Relaxed crystal structures

MgSnN2 (Fd-3m), relaxed in r2SCAN+rVV10:
{"group": "Fd-3m", "origin": 2, "cell": {"a": 8.932}, "sites": [["Mg", "16c", 0, 0, 0], ["Sn", "16d", 0.5, 0.5, 0.5], ["N", "32e", 0.2531, 0.2531, 0.2531]]}

MgSnN2 (I41/amd), relaxed in r2SCAN+rVV10:
{"group": "I4_1/amd", "origin": 2, "cell": {"a": 4.45, "c": 8.95}, "sites": [["Mg", "4a", 0, 0.75, 0.125], ["Sn", "4b", 0, 0.25, 0.375], ["N", "8e", 0, 0.25, 0.1342]]}

BeSnN2 (Pna21), relaxed in r2SCAN+rVV10:
{"group": "Pna2_1", "cell": {"a": 5.489, "b": 6.222, "c": 5.091}, "sites": [["Be", "4a", 0.075, 0.1245, 0], ["Sn", "4a", 0.1039, 0.6223, -0.003], ["N", "4a", 0.0523, 0.1012, 0.3464], ["N", "4a", 0.1035, 0.6475, 0.4045]]}

BeSnN2 (P3m1), relaxed in r2SCAN+rVV10:
{"group": "P3m1", "cell": {"a": 3.123, "c": 4.884}, "sites": [["Sn", "1a", 0, 0, 0], ["N", "1b", "1/3", "2/3", 0.2981], ["Be", "1c", "2/3", "1/3", 0.4564], ["N", "1c", "2/3", "1/3", 0.7895]]}

MgSnN2 (P3m1), relaxed in r2SCAN+rVV10:
{"group": "P3m1", "cell": {"a": 3.245, "c": 5.445}, "sites": [["Sn", "1a", 0, 0, 0], ["N", "1b", "1/3", "2/3", 0.2595], ["Mg", "1c", "2/3", "1/3", 0.4477], ["N", "1c", "2/3", "1/3", 0.818]]}
